Relaxed structures from a DFT study of ZnEt2 adsorbed on α-cristobalite SiO2(101) with 2.4 OSiMe3 and 2.4 OH per nm²

They can include metastable forms and reference structures, such as a clean host or a free molecule. Learned potentials proposed many of the starting structures, and made any amorphous part.

A slab (C16H58O64Si36Zn), relaxed in r2SCAN+rVV10 with the first 40 atoms held:
175
Lattice="12.8567 0 0 -2.0524 12.6918 0 0 0 36" pbc="T T F"
H 7.08 2.814 5
H 3.353 5.987 5
H -0.375 9.16 5
H 8.755 12.333 5
H 1.73 0.184 5.474
H 10.859 3.357 5.474
H 7.132 6.53 5.474
H 3.405 9.703 5.474
O 5.86 1.102 6.332
O 2.133 4.275 6.332
O 11.262 7.448 6.332
O 7.535 10.621 6.332
Si 6.589 2.542 6.355
Si 2.862 5.715 6.355
Si -0.866 8.888 6.355
Si 8.264 12.061 6.355
Si 2.254 0.294 6.843
O 9.267 0.518 6.773
Si 11.383 3.467 6.843
O 5.539 3.691 6.773
Si 7.656 6.64 6.843
O 1.812 6.864 6.773
Si 3.929 9.813 6.843
O 10.941 10.037 6.773
O 0 2.816 6.898
O 9.129 5.989 6.898
O 5.402 9.162 6.898
O 1.675 12.335 6.898
Si 5.232 0.017 7.345
O 2.383 1.84 7.29
Si 1.505 3.19 7.345
O 11.512 5.013 7.29
Si 10.634 6.363 7.345
O 7.785 8.186 7.29
Si 6.907 9.536 7.345
O 4.058 11.358 7.29
O 7.806 2.577 7.414
O 4.078 5.75 7.414
O 0.351 8.923 7.414
O 9.48 12.096 7.414
Si 9.104 1.724 7.834
Si 5.376 4.891 7.845
Si 1.649 8.067 7.842
Si 10.777 11.236 7.849
O 10.412 2.671 7.865
O 6.681 5.844 7.865
O 2.955 9.018 7.866
O -0.773 12.188 7.867
O 5.257 0.633 8.838
O 1.551 3.811 8.839
O 10.715 6.992 8.828
O 6.906 10.137 8.86
O 8.884 1.143 9.316
O 5.175 4.277 9.322
O 1.441 7.48 9.33
O 10.57 10.638 9.334
O 9.579 5.07 10.18
Si 4.855 0.207 10.341
O 0.528 1.875 10.266
Si 1.139 3.368 10.336
Si 10.246 6.539 10.302
O 5.831 8.256 10.316
O 2.155 11.414 10.297
Si 6.495 9.727 10.376
O 11.114 0.613 10.623
Si 9.619 1.196 10.748
O 7.368 3.735 10.721
O 3.613 6.916 10.741
O -0.108 10.109 10.74
Si 5.866 4.321 10.782
Si 2.116 7.508 10.794
O 9.139 7.58 10.832
Si -1.622 10.669 10.807
O 3.742 1.222 10.924
O 0.014 4.372 10.916
O 5.429 10.762 11.018
Si 8.858 4.083 11.244
O 6.152 0.284 11.29
Si 12.571 0.893 11.265
O 9.7 2.706 11.338
O 2.409 3.442 11.325
O 5.952 5.841 11.329
O 11.495 6.554 11.323
Si 5.097 7.214 11.314
O 7.787 9.752 11.347
Si 1.377 10.41 11.297
O 2.181 9.016 11.393
O -1.55 12.18 11.387
O 8.771 0.274 11.747
O 4.989 3.412 11.78
O 1.236 6.587 11.776
Si 9.019 8.837 11.845
O 10.366 9.735 11.794
Si 3.635 2.534 11.867
Si -0.104 5.685 11.854
Si 5.343 12.129 11.884
O 8.871 4.743 12.729
O 12.48 1.504 12.762
O 5.088 7.749 12.836
O 1.331 11.042 12.809
H 12.094 2.377 12.882
H 8.415 5.583 12.85
H 0.836 11.865 12.911
H 4.36 8.278 13.194
H 7.512 2.301 13.329
O 8.805 8.244 13.318
O 3.378 2.06 13.382
O -0.304 5.231 13.383
O 5.14 11.898 13.461
H 0.005 8.184 13.627
H 11.106 8.053 13.744
H 5.873 1.947 13.867
H 3.225 5.145 13.876
H 2.634 8.301 14.057
H 3.65 9.754 14.132
H -1.44 10.779 14.148
H 9.942 0.404 14.197
C 6.918 1.952 14.177
H 6.036 9.522 14.173
H -0.727 12.384 14.154
H 4.815 4.526 14.334
C -0.822 7.878 14.28
H 6.529 6.441 14.356
H 7.402 10.593 14.436
H 0.691 3.371 14.536
C 3.766 4.575 14.638
Si 7.507 0.27 14.715
C 3.003 9.092 14.726
Si 3.099 2.845 14.833
Si -0.551 6.107 14.784
Si 8.09 8.297 14.82
C 6.896 9.703 14.811
C -1.12 11.594 14.803
H 7.04 2.692 14.973
H 10.037 5.162 14.976
C 9.33 0.43 15.102
H 0.941 1.704 15.051
C 7.281 6.648 15.121
Zn 1.449 10.189 15.134
C 1.28 2.732 15.193
H 7.998 5.826 15.15
H -0.81 8.534 15.153
H 1.814 6.523 15.331
H 10.832 12.015 15.258
H 9.497 1.404 15.573
H 3.717 5.138 15.572
C 10.905 5.23 15.632
H 4.609 7.863 15.586
H 11.228 4.207 15.85
H 6.538 9.92 15.819
C -0.096 11.134 15.844
H 7.647 12.357 15.785
C 0.953 6.131 15.873
C 3.77 8.49 15.905
H 9.902 9.581 15.919
H 3.484 12.107 15.944
H 5.078 2.056 16.132
H 6.767 6.66 16.086
C 9.364 8.653 16.131
H 3.745 0.9 16.216
C 3.996 1.962 16.2
H 1.07 3.009 16.228
C 4.533 12.295 16.186
H 1.223 5.166 16.295
H 10.095 7.856 16.256
H 3.126 7.871 16.532
H 4.973 11.353 16.515
H 0.221 11.985 16.456
H 10.607 5.689 16.576
H 4.179 9.271 16.55
H -0.578 10.448 16.553
H 0.754 6.817 16.703
H 6.614 0.298 17.028
H 8.847 8.782 17.087
H 3.682 2.386 17.158

A slab (C16H58O64Si36Zn), relaxed in r2SCAN+rVV10 with the first 40 atoms held:
175
Lattice="12.8567 0 0 -2.0524 12.6918 0 0 0 36" pbc="T T F"
H 7.08 2.814 5
H 3.353 5.987 5
H -0.375 9.16 5
H 8.755 12.333 5
H 1.73 0.184 5.474
H 10.859 3.357 5.474
H 7.132 6.53 5.474
H 3.405 9.703 5.474
O 5.86 1.102 6.332
O 2.133 4.275 6.332
O 11.262 7.448 6.332
O 7.535 10.621 6.332
Si 6.589 2.542 6.355
Si 2.862 5.715 6.355
Si -0.866 8.888 6.355
Si 8.264 12.061 6.355
Si 2.254 0.294 6.843
O 9.267 0.518 6.773
Si 11.383 3.467 6.843
O 5.539 3.691 6.773
Si 7.656 6.64 6.843
O 1.812 6.864 6.773
Si 3.929 9.813 6.843
O 10.941 10.037 6.773
O 0 2.816 6.898
O 9.129 5.989 6.898
O 5.402 9.162 6.898
O 1.675 12.335 6.898
Si 5.232 0.017 7.345
O 2.383 1.84 7.29
Si 1.505 3.19 7.345
O 11.512 5.013 7.29
Si 10.634 6.363 7.345
O 7.785 8.186 7.29
Si 6.907 9.536 7.345
O 4.058 11.358 7.29
O 7.806 2.577 7.414
O 4.078 5.75 7.414
O 0.351 8.923 7.414
O 9.48 12.096 7.414
Si 9.104 1.724 7.835
Si 5.376 4.891 7.845
Si 1.649 8.067 7.842
Si 10.777 11.236 7.849
O 10.412 2.671 7.865
O 6.681 5.844 7.865
O 2.955 9.018 7.867
O -0.773 12.188 7.867
O 5.257 0.633 8.838
O 1.55 3.812 8.839
O 10.717 6.992 8.828
O 6.906 10.136 8.861
O 8.884 1.143 9.317
O 5.174 4.278 9.323
O 1.44 7.48 9.33
O 10.57 10.638 9.334
O 9.585 5.068 10.18
Si 4.857 0.206 10.341
O 0.533 1.873 10.267
Si 1.141 3.368 10.336
Si 10.25 6.537 10.302
O 5.833 8.254 10.316
O 2.158 11.412 10.296
Si 6.497 9.725 10.377
O 11.116 0.617 10.621
Si 9.62 1.196 10.749
O 7.37 3.739 10.716
O 3.614 6.918 10.738
O -0.107 10.11 10.738
Si 5.867 4.321 10.782
Si 2.117 7.508 10.794
O 9.141 7.577 10.83
Si -1.622 10.668 10.807
O 3.744 1.219 10.926
O 0.016 4.37 10.92
O 5.431 10.758 11.022
Si 8.859 4.083 11.245
O 6.155 0.283 11.288
Si 12.573 0.893 11.266
O 9.697 2.704 11.342
O 2.415 3.442 11.322
O 5.951 5.84 11.331
O 11.499 6.554 11.322
Si 5.096 7.214 11.315
O 7.789 9.749 11.347
Si 1.378 10.41 11.296
O 2.181 9.015 11.395
O -1.551 12.179 11.388
O 8.774 0.271 11.746
O 4.994 3.408 11.78
O 1.239 6.585 11.776
Si 9.022 8.833 11.844
O 10.369 9.732 11.793
Si 3.638 2.533 11.867
Si -0.101 5.684 11.856
Si 5.345 12.127 11.885
O 8.869 4.745 12.728
O 12.481 1.504 12.763
H 8.426 5.593 12.846
O 5.084 7.749 12.836
O 1.33 11.044 12.807
H 12.096 2.377 12.884
H 0.843 11.871 12.905
H 4.358 8.282 13.191
H 7.51 2.308 13.331
O 8.809 8.236 13.316
O 3.378 2.059 13.38
O -0.301 5.234 13.385
O 5.141 11.9 13.463
H 0.014 8.19 13.627
H 11.114 8.06 13.742
H 5.874 1.944 13.872
H 3.239 5.137 13.893
H 2.643 8.319 14.061
H 3.659 9.772 14.142
H -1.442 10.782 14.146
H 9.949 0.411 14.18
C 6.919 1.953 14.18
H 6.05 9.531 14.152
H -0.732 12.388 14.156
C -0.814 7.884 14.279
H 4.826 4.513 14.352
H 6.524 6.447 14.361
H 7.419 10.597 14.432
H 0.698 3.375 14.54
Si 7.516 0.273 14.714
C 3.777 4.563 14.654
C 3.009 9.11 14.732
Si 3.103 2.834 14.837
Si -0.545 6.113 14.785
Si 8.094 8.298 14.818
C 6.905 9.707 14.8
C -1.125 11.597 14.802
H 7.039 2.692 14.977
H 10.039 5.179 14.983
C 9.342 0.438 15.088
H 0.938 1.706 15.057
C 7.278 6.654 15.124
Zn 1.45 10.201 15.136
C 1.284 2.731 15.197
H 7.991 5.828 15.155
H -0.802 8.54 15.152
H 1.822 6.525 15.33
H 10.825 12.015 15.257
H 9.509 1.413 15.556
H 3.727 5.122 15.59
C 10.911 5.24 15.635
H 4.612 7.879 15.597
H 11.23 4.215 15.846
H 6.538 9.924 15.804
C -0.102 11.138 15.845
H 7.664 12.367 15.772
C 0.96 6.136 15.873
C 3.772 8.507 15.914
H 9.905 9.582 15.915
H 3.513 12.084 15.961
H 5.078 2.046 16.14
H 6.764 6.67 16.089
C 9.368 8.655 16.128
H 3.767 0.863 16.167
C 3.997 1.93 16.191
H 1.076 3.012 16.233
C 4.559 12.298 16.195
H 1.228 5.17 16.296
H 10.099 7.858 16.252
H 3.127 7.888 16.54
H -0.582 10.445 16.549
H 5.02 11.37 16.535
H 0.208 11.987 16.463
H 10.619 5.696 16.583
H 4.179 9.289 16.559
H 0.763 6.824 16.702
H 6.628 0.312 17.028
H 8.851 8.784 17.084
H 3.662 2.313 17.159

A slab (C16H58O64Si36Zn), relaxed in r2SCAN+rVV10 with the first 40 atoms held:
175
Lattice="12.8567 0 0 -2.0524 12.6918 0 0 0 36" pbc="T T F"
H 7.08 2.814 5
H 3.353 5.987 5
H -0.375 9.16 5
H 8.755 12.333 5
H 1.73 0.184 5.474
H 10.859 3.357 5.474
H 7.132 6.53 5.474
H 3.405 9.703 5.474
O 5.86 1.102 6.332
O 2.133 4.275 6.332
O 11.262 7.448 6.332
O 7.535 10.621 6.332
Si 6.589 2.542 6.355
Si 2.862 5.715 6.355
Si -0.866 8.888 6.355
Si 8.264 12.061 6.355
Si 2.254 0.294 6.843
O 9.267 0.518 6.773
Si 11.383 3.467 6.843
O 5.539 3.691 6.773
Si 7.656 6.64 6.843
O 1.812 6.864 6.773
Si 3.929 9.813 6.843
O 10.941 10.037 6.773
O 0 2.816 6.898
O 9.129 5.989 6.898
O 5.402 9.162 6.898
O 1.675 12.335 6.898
Si 5.232 0.017 7.345
O 2.383 1.84 7.29
Si 1.505 3.19 7.345
O 11.512 5.013 7.29
Si 10.634 6.363 7.345
O 7.785 8.186 7.29
Si 6.907 9.536 7.345
O 4.058 11.358 7.29
O 7.806 2.577 7.414
O 4.078 5.75 7.414
O 0.351 8.923 7.414
O 9.48 12.096 7.414
Si 9.104 1.724 7.834
Si 5.376 4.891 7.845
Si 1.649 8.066 7.843
Si 10.777 11.236 7.849
O 10.412 2.67 7.865
O 6.681 5.844 7.865
O 2.955 9.018 7.867
O -0.773 12.188 7.867
O 5.259 0.634 8.838
O 1.554 3.81 8.84
O 10.715 6.991 8.829
O 6.907 10.135 8.861
O 8.882 1.143 9.316
O 5.173 4.28 9.323
O 1.44 7.481 9.331
O 10.569 10.637 9.334
O 9.589 5.063 10.181
Si 4.859 0.201 10.34
O 0.533 1.871 10.264
Si 1.144 3.364 10.336
Si 10.251 6.534 10.303
O 5.837 8.248 10.314
O 2.159 11.408 10.29
Si 6.498 9.72 10.377
O 11.116 0.616 10.616
Si 9.618 1.193 10.747
O 7.37 3.741 10.714
O 3.613 6.919 10.738
O -0.107 10.109 10.737
Si 5.866 4.32 10.782
Si 2.116 7.508 10.795
O 9.141 7.571 10.837
Si -1.623 10.667 10.807
O 3.744 1.211 10.928
O 0.02 4.368 10.918
O 5.429 10.751 11.021
Si 8.86 4.081 11.244
O 6.156 0.276 11.288
Si 12.572 0.892 11.262
O 9.693 2.7 11.344
O 2.415 3.434 11.326
O 5.946 5.837 11.337
O 11.502 6.551 11.322
Si 5.096 7.213 11.315
O 7.79 9.745 11.347
Si 1.378 10.411 11.293
O 2.178 9.015 11.397
O -1.554 12.177 11.387
O 8.776 0.262 11.741
O 4.996 3.402 11.777
O 1.24 6.584 11.778
Si 9.022 8.83 11.847
O 10.369 9.729 11.792
Si 3.641 2.526 11.868
Si -0.099 5.681 11.855
Si 5.347 12.12 11.884
O 8.869 4.742 12.728
O 12.478 1.506 12.759
H 8.421 5.587 12.848
O 5.083 7.756 12.834
O 1.331 11.052 12.801
H 12.095 2.38 12.877
H 0.86 11.89 12.892
H 4.354 8.288 13.186
H 7.533 2.3 13.322
O 8.807 8.242 13.322
O 3.389 2.049 13.383
O -0.299 5.226 13.383
O 5.146 11.893 13.462
H 0.013 8.182 13.641
H 11.114 8.051 13.759
H 5.894 1.946 13.86
H 3.228 5.133 13.874
H 2.635 8.329 14.063
H 3.655 9.779 14.149
H -0.785 12.353 14.125
H 9.961 0.383 14.17
C 6.938 1.951 14.17
H 6.037 9.524 14.191
H -1.471 10.739 14.155
H 4.823 4.519 14.322
H 6.523 6.435 14.337
C -0.813 7.872 14.292
H 0.704 3.35 14.545
H 7.411 10.585 14.46
C 3.776 4.566 14.633
Si 7.528 0.269 14.709
C 2.999 9.12 14.735
Si 3.115 2.834 14.835
Si -0.54 6.098 14.788
Si 8.089 8.283 14.822
C 6.901 9.694 14.828
C -1.159 11.571 14.792
H 7.061 2.692 14.965
H 10.042 5.167 14.994
C 9.356 0.426 15.078
H 0.962 1.685 15.061
H 7.985 5.81 15.137
C 7.271 6.636 15.107
Zn 1.438 10.214 15.128
C 1.298 2.714 15.202
H -0.8 8.522 15.169
H 10.79 11.986 15.25
H 1.826 6.518 15.33
H 9.531 1.406 15.534
H 3.732 5.131 15.566
C 10.92 5.219 15.639
H 4.591 7.884 15.613
H 11.239 4.191 15.838
H 6.548 9.904 15.839
C -0.118 11.148 15.832
H 7.674 12.361 15.77
C 0.968 6.119 15.871
C 3.753 8.518 15.923
H 9.901 9.548 15.942
H 3.514 12.116 15.962
H 5.105 2.04 16.111
H 6.749 6.644 16.069
C 9.362 8.618 16.139
C 4.023 1.965 16.203
H 1.089 2.992 16.237
H 10.092 7.818 16.25
C 4.566 12.303 16.191
H 3.756 0.908 16.254
H 1.241 5.15 16.284
H 0.188 12.015 16.426
H 3.101 7.904 16.547
H 5.008 11.362 16.519
H 10.638 5.667 16.594
H 4.16 9.299 16.568
H -0.581 10.464 16.557
H 0.769 6.797 16.707
H 6.658 0.31 17.03
H 8.845 8.732 17.096
H 3.736 2.421 17.156

A slab (C16H58O64Si36Zn), relaxed in r2SCAN+rVV10 with the first 40 atoms held:
175
Lattice="12.8567 0 0 -2.0524 12.6918 0 0 0 36" pbc="T T F"
H 7.08 2.814 5
H 3.353 5.987 5
H -0.375 9.16 5
H 8.755 12.333 5
H 1.73 0.184 5.474
H 10.859 3.357 5.474
H 7.132 6.53 5.474
H 3.405 9.703 5.474
O 5.86 1.102 6.332
O 2.133 4.275 6.332
O 11.262 7.448 6.332
O 7.535 10.621 6.332
Si 6.589 2.542 6.355
Si 2.862 5.715 6.355
Si -0.866 8.888 6.355
Si 8.264 12.061 6.355
Si 2.254 0.294 6.843
O 9.267 0.518 6.773
Si 11.383 3.467 6.843
O 5.539 3.691 6.773
Si 7.656 6.64 6.843
O 1.812 6.864 6.773
Si 3.929 9.813 6.843
O 10.941 10.037 6.773
O 0 2.816 6.898
O 9.129 5.989 6.898
O 5.402 9.162 6.898
O 1.675 12.335 6.898
Si 5.232 0.017 7.345
O 2.383 1.84 7.29
Si 1.505 3.19 7.345
O 11.512 5.013 7.29
Si 10.634 6.363 7.345
O 7.785 8.186 7.29
Si 6.907 9.536 7.345
O 4.058 11.358 7.29
O 7.806 2.577 7.414
O 4.078 5.75 7.414
O 0.351 8.923 7.414
O 9.48 12.096 7.414
Si 9.104 1.724 7.835
Si 5.376 4.891 7.845
Si 1.649 8.067 7.842
Si 10.777 11.236 7.849
O 10.412 2.671 7.865
O 6.681 5.845 7.865
O 2.955 9.018 7.866
O -0.773 12.188 7.866
O 5.256 0.635 8.838
O 1.547 3.813 8.839
O 10.718 6.993 8.827
O 6.906 10.137 8.86
O 8.886 1.145 9.318
O 5.175 4.278 9.322
O 1.442 7.48 9.33
O 10.57 10.64 9.335
O 9.591 5.066 10.181
Si 4.86 0.207 10.342
O 0.539 1.872 10.271
Si 1.144 3.368 10.338
Si 10.254 6.537 10.301
O 5.839 8.254 10.317
O 2.164 11.412 10.298
Si 6.501 9.726 10.378
O 11.12 0.62 10.62
Si 9.623 1.197 10.749
O 7.374 3.739 10.712
O 3.62 6.919 10.735
O -0.103 10.112 10.735
Si 5.871 4.32 10.78
Si 2.122 7.507 10.792
O 9.144 7.575 10.831
Si -1.618 10.669 10.806
O 3.747 1.218 10.932
O 0.019 4.367 10.927
O 5.435 10.758 11.027
Si 8.862 4.084 11.245
O 6.161 0.286 11.284
Si 12.576 0.893 11.268
O 9.698 2.704 11.346
O 2.421 3.446 11.318
O 5.956 5.839 11.329
O 11.506 6.556 11.318
Si 5.102 7.213 11.314
O 7.796 9.751 11.344
Si 1.382 10.409 11.296
O 2.184 9.014 11.393
O -1.55 12.178 11.391
O 8.78 0.269 11.746
O 4.999 3.407 11.779
O 1.247 6.582 11.774
Si 9.026 8.833 11.843
O 10.374 9.731 11.792
Si 3.642 2.535 11.867
Si -0.097 5.687 11.857
Si 5.349 12.129 11.886
O 8.866 4.748 12.728
O 12.482 1.504 12.765
H 8.424 5.596 12.843
O 5.091 7.744 12.836
O 1.333 11.038 12.809
H 12.096 2.377 12.885
H 0.832 11.857 12.911
H 4.367 8.28 13.192
H 7.506 2.313 13.327
O 8.813 8.237 13.315
O 3.377 2.071 13.383
O -0.3 5.247 13.388
O 5.139 11.908 13.463
H 0.025 8.205 13.607
H 11.125 8.083 13.723
H 5.87 1.954 13.87
H 3.24 5.154 13.874
H 2.66 8.324 14.059
H 6.059 9.536 14.135
H 3.679 9.775 14.143
H -1.401 10.835 14.133
H 9.942 0.434 14.192
C 6.915 1.962 14.177
H -0.675 12.434 14.179
H 4.827 4.532 14.335
C -0.803 7.907 14.261
H 6.53 6.469 14.401
H 7.421 10.614 14.399
H 0.699 3.404 14.532
C 3.778 4.584 14.638
Si 7.509 0.282 14.715
C 3.03 9.112 14.732
Si 3.102 2.858 14.834
Si -0.542 6.139 14.781
Si 8.105 8.322 14.818
C 6.912 9.727 14.78
C -1.083 11.636 14.807
H 7.038 2.703 14.972
H 10.043 5.203 14.973
C 9.332 0.447 15.099
H 0.932 1.739 15.061
H -0.79 8.57 15.128
Zn 1.474 10.205 15.141
C 1.282 2.763 15.194
H 8.007 5.856 15.18
C 7.294 6.681 15.152
H 1.825 6.543 15.325
H 10.867 12.054 15.26
H 9.494 1.417 15.58
H 3.73 5.15 15.571
C 10.908 5.277 15.634
H 4.634 7.878 15.589
H 6.542 9.959 15.78
H 7.655 12.369 15.773
H 11.228 4.256 15.865
C 0.961 6.166 15.871
C 3.795 8.504 15.91
H 9.916 9.634 15.88
C -0.075 11.147 15.851
H 3.494 12.11 15.953
H 5.074 2.071 16.143
H 6.793 6.706 16.125
C 9.385 8.708 16.115
H 3.757 0.896 16.181
C 3.993 1.962 16.195
H 1.076 3.053 16.227
C 4.542 12.309 16.191
H 1.223 5.205 16.307
H 10.121 7.918 16.251
H 3.151 7.883 16.535
H -0.569 10.448 16.538
H 4.991 11.373 16.526
H 0.239 11.982 16.487
H 10.604 5.748 16.57
H 4.203 9.282 16.559
H 0.767 6.865 16.691
H 6.618 0.318 17.028
H 8.874 8.855 17.071
H 3.661 2.355 17.16
